Relaxed structures: C2/c BiO2(11-1) on P-4m2 HgCdTe2(001) [zincblende (100)]

2 cells of BiO2(11-1) on 4 of HgCdTe2(001), with [1-10] along [110]; the film is strained by −0.4% and −4.5% in the plane and +1.7% along its normal. The learned potential PET-MAD placed the film on the substrate, for up to three pairs of terminations. DFT then relaxed up to 6 Å on each side of the interface, with the rest of the substrate held and the rest of the film rigid, and the same atoms of each slab alone.

The interface (40 Bi, 16 Cd, 16 Hg, 80 O and 32 Te atoms), relaxed in r2SCAN+rVV10:
184
Lattice="4.6089 4.6089 0 -9.2178 9.2178 0 0 0 57.6" pbc="T T F"
Hg 0.001 0.001 6.501
Hg -4.608 4.61 6.501
Te -0.002 2.632 6.619
Te 0.002 6.585 6.608
Te -4.611 7.241 6.619
Te -4.607 11.194 6.608
Cd -2.3 6.905 8.309
Cd 2.303 6.905 8.312
Cd -6.909 11.514 8.309
Cd -2.306 11.514 8.312
Te -2.317 4.601 9.943
Te 2.315 4.601 9.944
Te -6.926 9.21 9.943
Te -2.294 9.21 9.944
Hg 0 0 11.591
Hg -4.609 4.609 11.591
Hg 0 4.609 11.591
Hg -4.609 9.218 11.591
Te 0 2.304 13.237
Te -4.609 6.913 13.237
Te 0 6.913 13.237
Te -4.609 11.522 13.237
Cd -2.305 2.304 14.868
Cd 2.304 2.304 14.868
Cd -6.913 6.913 14.868
Cd -2.304 6.913 14.868
Te -2.304 4.609 16.5
Te 2.304 4.609 16.5
Te -6.913 9.218 16.5
Te -2.304 9.218 16.5
Hg 0 0 18.146
Hg -4.609 4.609 18.146
Hg 0 4.609 18.146
Hg -4.609 9.218 18.146
Te 0 2.304 19.792
Te -4.609 6.913 19.792
Te 0 6.913 19.792
Te -4.609 11.522 19.792
Cd -2.305 2.304 21.424
Cd 2.304 2.304 21.424
Cd -6.913 6.913 21.424
Cd -2.304 6.913 21.424
Te -2.304 4.609 23.055
Te 2.304 4.609 23.055
Te -6.913 9.218 23.055
Te -2.304 9.218 23.055
Hg 0 0 24.701
Hg -4.609 4.609 24.701
Hg 0 4.609 24.701
Hg -4.609 9.218 24.701
Te -4.548 6.884 26.276
Te -4.751 11.524 26.272
Te 0.035 2.316 26.436
Te 0.27 6.862 26.414
Cd -2.146 6.425 27.744
Cd -2.366 11.493 27.698
Cd -6.878 11.507 28.131
Cd 2.502 6.695 28.303
Te -2.253 8.99 29.032
Te -7.22 9.042 29.467
Te -2.665 4.565 29.775
Te 3.075 4.453 30.035
Hg -4.677 8.475 30.191
Hg -1.574 6.376 31.401
O 1.832 4.378 31.6
O -4.766 6.782 31.764
Bi 0.78 2.253 31.938
Bi -1.891 9.985 31.98
O -0.913 8.146 32.31
O -6.769 10.291 32.338
O -3.845 9.172 32.977
O -0.711 1.584 33.384
O -5.154 12.515 33.438
O -2.673 6.058 33.582
Bi -3.358 3.686 33.696
O 1.117 3.198 33.826
Bi 2.533 4.712 33.779
Bi -4.336 7.241 33.776
Bi -5.434 10.463 33.905
O -1.092 10.239 34.021
O 1.04 6.103 34.06
O -5.933 8.46 34.411
O -1.497 3.937 34.839
O -3.711 10.859 35.015
Bi -0.077 2.586 35.615
Bi -1.071 5.976 35.615
O 0.301 8.504 35.581
O -6.588 10.847 35.603
Bi -8.01 8.344 35.704
O 3.268 4.735 35.773
O -3.622 7.16 35.803
Bi -2.112 9.576 35.832
O 0.453 4.597 36.443
O -6.513 6.948 36.61
O -2.097 2.375 37.187
O -4.381 9.34 37.272
O -2.153 5.249 37.444
O -4.475 12.196 37.484
Bi -3.574 3.802 37.598
Bi 2.168 4.958 37.596
Bi -4.719 7.311 37.62
Bi -5.888 10.739 37.619
O -0.408 7.003 37.728
O -7.322 9.307 37.728
O 1.871 2.949 37.981
O -5.042 5.253 37.981
O 3.906 5.285 38.73
O -3.007 7.59 38.73
O 1.067 5.217 39.391
O -5.847 7.521 39.391
Bi -1.503 6.212 39.466
Bi -8.416 8.517 39.466
Bi -0.305 2.754 39.56
O -2.87 3.747 39.632
Bi -2.61 9.667 39.56
O -5.174 10.66 39.632
O 1.209 1.377 40.278
O -1.096 8.29 40.278
O 3.243 3.71 41.039
O -3.67 6.015 41.039
O -1.391 1.951 41.299
O -3.695 8.864 41.299
Bi 1.766 5.132 41.429
Bi -5.148 7.436 41.429
Bi 0.613 8.592 41.427
Bi -6.301 10.897 41.427
O 0.319 3.698 41.561
O -1.985 10.612 41.561
O 0.294 6.558 41.814
O -6.619 8.862 41.814
O -2.28 4.285 42.563
O -4.584 11.199 42.563
O 1.794 1.912 43.224
O -0.51 8.825 43.224
Bi -0.775 2.907 43.299
Bi -3.08 9.821 43.299
Bi -1.882 6.363 43.393
Bi -4.187 13.276 43.393
O 2.466 5.051 43.465
O -4.447 7.355 43.465
O -0.368 4.985 44.111
O -7.282 7.29 44.111
O 1.666 7.319 44.872
O -5.248 9.624 44.872
O -2.968 5.56 45.132
O -5.272 12.473 45.132
Bi 1.34 5.288 45.26
Bi -5.573 7.592 45.26
Bi 0.189 8.741 45.262
Bi -6.725 11.045 45.262
O -1.258 7.307 45.394
O -8.171 9.612 45.394
O 1.027 3.251 45.664
O -1.277 10.165 45.664
O 3.056 5.617 46.414
O -3.857 7.922 46.414
O 0.211 5.494 47.084
O -6.702 7.798 47.084
Bi -1.15 3.09 47.24
Bi -2.343 6.559 47.172
Bi -3.455 10.003 47.24
Bi -4.647 13.473 47.172
O -3.636 4.015 47.26
O -5.941 10.929 47.26
O 0.365 1.726 47.98
O -1.939 8.639 47.98
O 2.327 3.934 48.682
O -4.587 6.238 48.682
O 2.251 6.91 48.904
O -4.662 9.215 48.904
Bi -0.12 8.801 48.98
Bi -7.033 11.106 48.98
Bi 0.837 5.373 49.153
Bi -6.077 7.677 49.153
O -0.693 6.843 49.331
O -7.606 9.148 49.331
O -0.599 3.941 49.352
O -2.903 10.854 49.352
O -3.561 4.31 50.655
O -5.866 11.223 50.655
Bi -2.006 2.915 50.933
Bi -4.31 9.829 50.933
O 1.449 5.719 51.083
O -5.465 8.023 51.083

The strained slab of C2/c BiO2(11-1) alone (40 Bi and 80 O atoms), relaxed in r2SCAN+rVV10:
120
Lattice="4.6089 4.6089 0 -9.2178 9.2178 0 0 0 33.6" pbc="T T F"
O 2.191 4.452 7.145
O -4.722 6.757 7.144
Bi 1.027 2.661 7.31
Bi -1.278 9.575 7.309
O 0.263 8.188 7.597
O -6.65 10.492 7.597
O -0.384 1.634 8.889
O -2.623 5.638 8.934
O -2.688 8.547 8.888
O -4.928 12.551 8.934
Bi 2.783 4.818 9.072
Bi -4.13 7.123 9.071
O 1.36 3.288 9.342
Bi -3.188 3.68 9.279
O -5.553 5.593 9.341
Bi -5.493 10.593 9.279
O 1.289 6.247 9.526
O -5.624 8.551 9.526
O -1.353 3.845 10.252
O -3.658 10.759 10.252
Bi 0.143 2.477 10.99
O 0.337 8.451 10.999
Bi -2.162 9.39 10.99
O -6.577 10.755 10.999
Bi -0.977 5.925 11.057
Bi -7.891 8.229 11.057
O 3.394 4.739 11.152
O -3.52 7.044 11.152
O 0.537 4.576 11.831
O -6.376 6.88 11.831
O -2.035 2.342 12.601
O -4.34 9.256 12.601
O -2.076 5.186 12.816
O -4.38 12.1 12.816
Bi -3.509 3.748 13.02
Bi 2.258 4.913 12.952
Bi -4.655 7.217 12.952
Bi -5.813 10.661 13.02
O -0.333 6.936 13.103
O -7.246 9.24 13.103
O 1.946 2.881 13.356
O -4.967 5.186 13.356
O 3.981 5.218 14.106
O -2.932 7.522 14.106
O 1.142 5.149 14.767
Bi -1.428 6.144 14.842
O -5.771 7.454 14.767
Bi -8.341 8.449 14.842
Bi -0.23 2.687 14.935
Bi -2.534 9.6 14.935
O -2.794 3.679 15.008
O -5.099 10.592 15.008
O 1.284 1.309 15.653
O -1.02 8.222 15.653
O 3.318 3.643 16.414
O -3.595 5.947 16.414
O -1.316 1.883 16.674
O -3.62 8.797 16.674
Bi 1.841 5.064 16.804
Bi -5.072 7.369 16.804
Bi 0.688 8.525 16.802
Bi -6.225 10.829 16.802
O 0.394 3.631 16.936
O -1.91 10.544 16.936
O 0.369 6.49 17.189
O -6.544 8.794 17.189
O -2.205 4.218 17.939
O -4.509 11.131 17.939
O -0.435 8.758 18.6
O -7.349 11.062 18.6
Bi -0.7 2.84 18.675
Bi -3.005 9.753 18.675
O 2.542 4.983 18.841
Bi -1.807 6.295 18.768
O -4.372 7.288 18.841
Bi -4.112 13.209 18.768
O -0.293 4.918 19.486
O -7.207 7.222 19.486
O 1.741 7.252 20.247
O -5.172 9.556 20.247
O -2.893 5.492 20.507
O -5.197 12.405 20.507
Bi 1.415 5.22 20.636
Bi -5.498 7.524 20.636
Bi 0.264 8.673 20.637
Bi -6.649 10.977 20.637
O -1.183 7.24 20.769
O -8.096 9.544 20.769
O 1.103 3.184 21.039
O -1.202 10.097 21.039
O 3.132 5.55 21.789
O -3.782 7.854 21.789
O 0.286 5.426 22.459
Bi -2.268 6.492 22.547
O -6.627 7.731 22.459
Bi -4.572 13.405 22.547
Bi -1.075 3.022 22.615
O -3.561 3.948 22.636
Bi -3.379 9.936 22.615
O -5.865 10.861 22.636
O 0.44 1.658 23.355
O -1.864 8.571 23.355
O 2.402 3.866 24.057
O -4.511 6.171 24.057
O 2.327 6.843 24.28
O -4.587 9.147 24.28
Bi -0.045 8.734 24.355
Bi -6.958 11.038 24.355
Bi 0.912 5.305 24.528
Bi -6.001 7.61 24.528
O -0.524 3.873 24.727
O -0.617 6.776 24.706
O -7.531 9.08 24.706
O -2.828 10.786 24.727
O -3.486 4.242 26.031
O -5.79 11.155 26.031
Bi -1.931 2.848 26.308
Bi -4.235 9.761 26.308
O 1.524 5.651 26.458
O -5.39 7.956 26.458
